Relaxed structures from a DFT study of rutile TiO2 with 1 Ge for Ti in 8 formula units; (110) film clamped to the lattice of SnO2

They can include metastable forms, forms that only their symmetry keeps from distorting, and reference structures, such as a clean host or a free molecule. Many lattices were held, and may come from another functional. Learned potentials proposed many of the starting structures, and made any amorphous part.

A crystal, started in the rutile structure (1 Ge, 16 O and 7 Ti atoms), loosely relaxed in PBEsol while clamped as a (110) film:
24
Lattice="4.3874 4.4054 -0.0051 4.7572 -4.7572 0 -4.5696 0.1786 -6.4202" pbc="T T T"
Ti 4.494 -0.054 -6.199
Ti -0.082 0.112 -6.248
O -0.977 0.976 -5.021
O 0.822 3.598 -5.035
Ti 2.367 -2.179 -4.893
Ti 2.123 2.38 -4.876
O 0.959 -0.94 -4.797
O 3.723 0.668 -4.732
O 1.333 1.345 -3.28
O 3.04 3.058 -3.303
O 3.265 -1.597 -3.191
O 1.568 -3.305 -3.127
Ti 0.12 -0.149 -2.95
Ti 4.45 -0.029 -2.965
O 5.517 -1.172 -1.742
O 1.035 -1.034 -1.72
Ti 1.957 2.272 -1.692
O 3.896 -3.889 -1.61
Ge 2.479 -2.52 -1.648
O 3.649 0.719 -1.558
O 3.297 -1.622 -0.095
O 5.991 1.092 -0.119
O 6.051 -3.347 -0.041
O 7.757 -1.639 -0.015

A crystal, started in the rutile structure (1 Ge, 16 O and 7 Ti atoms), relaxed in PBEsol while clamped as a (110) film:
24
Lattice="4.3894 4.3933 -0.0214 4.7572 -4.7572 0 -4.5706 0.1847 -6.412" pbc="T T T"
O 3.195 -1.494 -6.417
O 1.48 -3.207 -6.313
Ti 0.119 -0.158 -6.198
Ti 4.364 0.038 -6.176
O -0.921 0.96 -4.998
O 0.734 3.619 -5.003
Ti 2.509 -2.585 -4.868
Ti 1.913 2.313 -4.864
O 0.902 -0.882 -4.728
O 3.634 0.735 -4.69
O 1.635 -3.317 -3.158
O 1.257 1.459 -3.234
O 2.964 3.168 -3.236
O 3.347 -1.603 -3.125
Ti 0.179 -0.111 -2.98
Ti 4.41 -0.018 -2.952
O 1.065 -1.042 -1.791
O 3.549 0.875 -1.722
Ti 2.176 2.461 -1.686
Ge 2.503 -2.462 -1.644
O 3.873 -3.873 -1.516
O 5.505 -1.06 -1.534
O 3.275 -1.566 -0.096
O 5.965 1.145 -0.087

A crystal, started in the rutile structure (1 Ge, 16 O and 7 Ti atoms), relaxed in r2SCAN+rVV10 while clamped as a (110) film:
24
Lattice="4.3933 4.3944 -0.0038 4.7395 -4.7395 0 -4.5643 0.1747 -6.3998" pbc="T T T"
O 3.208 -1.49 -6.388
O 1.494 -3.201 -6.341
Ti 0.117 -0.135 -6.206
Ti 4.37 0.048 -6.186
O -0.927 0.946 -4.943
O 0.751 3.636 -4.933
Ti 2.509 -2.562 -4.833
Ti 1.956 2.352 -4.819
O 0.901 -0.89 -4.735
O 3.639 0.756 -4.695
O 1.264 1.437 -3.222
O 2.975 3.149 -3.203
O 1.614 -3.298 -3.139
O 3.318 -1.591 -3.119
Ti 0.165 -0.121 -2.995
Ti 4.409 -0.018 -2.967
O 1.045 -1.027 -1.761
O 3.568 0.846 -1.691
Ge 2.465 -2.439 -1.624
Ti 2.149 2.401 -1.633
O 3.844 -3.837 -1.514
O 5.498 -1.069 -1.524
O 3.251 -1.54 -0.092
O 5.944 1.166 -0.078

A crystal, started in the rutile structure (1 Ge, 16 O and 7 Ti atoms), relaxed in LDA while clamped as a (110) film:
24
Lattice="4.3439 4.3391 -0.0053 4.72 -4.72 0 -4.5305 0.1919 -6.3811" pbc="T T T"
O 3.171 -1.478 -6.371
O 1.48 -3.156 -6.341
Ti 0.121 -0.141 -6.154
Ti 4.343 0.02 -6.13
O -0.937 0.947 -4.965
O 0.735 3.608 -4.964
Ti 2.462 -2.564 -4.808
Ti 1.931 2.302 -4.782
O 0.902 -0.899 -4.702
O 3.608 0.741 -4.659
O 1.232 1.43 -3.234
O 2.93 3.115 -3.218
O 1.625 -3.288 -3.145
O 3.31 -1.599 -3.119
Ti 0.158 -0.119 -2.957
Ti 4.368 -0.035 -2.936
O 1.058 -1.05 -1.774
O 3.508 0.86 -1.709
Ge 2.475 -2.44 -1.613
Ti 2.136 2.409 -1.607
O 3.84 -3.849 -1.522
O 5.456 -1.061 -1.531
O 3.258 -1.555 -0.104
O 5.913 1.116 -0.073
